Relaxed crystal structures

Mg23Al30 (R-3), relaxed in r2SCAN:
{"group": "R-3", "cell": {"a": 12.675, "c": 21.542}, "sites": [["Mg", "3a", 0, 0, 0], ["Mg", "6c", 0, 0, 0.1639], ["Mg", "6c", 0, 0, 0.4231], ["Mg", "18f", 0.0294, 0.2609, 0.8183], ["Mg", "18f", 0.0438, 0.2628, 0.3753], ["Mg", "18f", 0.0647, 0.5078, 0.6268], ["Al", "18f", 0.0171, 0.1324, 0.7014], ["Al", "18f", 0.0328, 0.2199, 0.2287], ["Al", "18f", 0.0364, 0.2655, 0.6041], ["Al", "18f", 0.0722, 0.221, 0.0961], ["Al", "18f", 0.0889, 0.8519, 0.5016]]}

ScMg2Ni (I4/mmm), relaxed in r2SCAN:
{"group": "I4/mmm", "cell": {"a": 4.456, "c": 15.136}, "sites": [["Sc", "4e", 0, 0, 0.157], ["Mg", "4c", 0, 0.5, 0], ["Mg", "4e", 0, 0, 0.3529], ["Ni", "4d", 0, 0.5, 0.25]]}

SrMg9Zn2 (I41/amd), relaxed in r2SCAN:
{"group": "I4_1/amd", "origin": 2, "cell": {"a": 12.021, "c": 7.65}, "sites": [["Sr", "4a", 0, 0.75, 0.125], ["Mg", "4b", 0, 0.25, 0.375], ["Mg", "32i", 0.1234, 0.0505, 0.1891], ["Zn", "8d", 0, 0, 0.5]]}

PrMg3Ni (Cmmm), relaxed in r2SCAN:
{"group": "Cmmm", "cell": {"a": 8.28, "b": 12.397, "c": 4.361}, "sites": [["Pr", "4i", 0, 0.2983, 0], ["Mg", "2a", 0, 0, 0], ["Mg", "2c", 0.5, 0, 0.5], ["Mg", "8q", 0.1951, 0.1218, 0.5], ["Ni", "4g", 0.3219, 0, 0]]}

ScMg2Ni (Cmcm), relaxed in r2SCAN:
{"group": "Cmcm", "cell": {"a": 3.533, "b": 10.082, "c": 8.523}, "sites": [["Sc", "4c", 0, 0.4274, 0.25], ["Ni", "4c", 0, 0.7476, 0.25], ["Mg", "8f", 0, 0.1437, 0.0563]]}
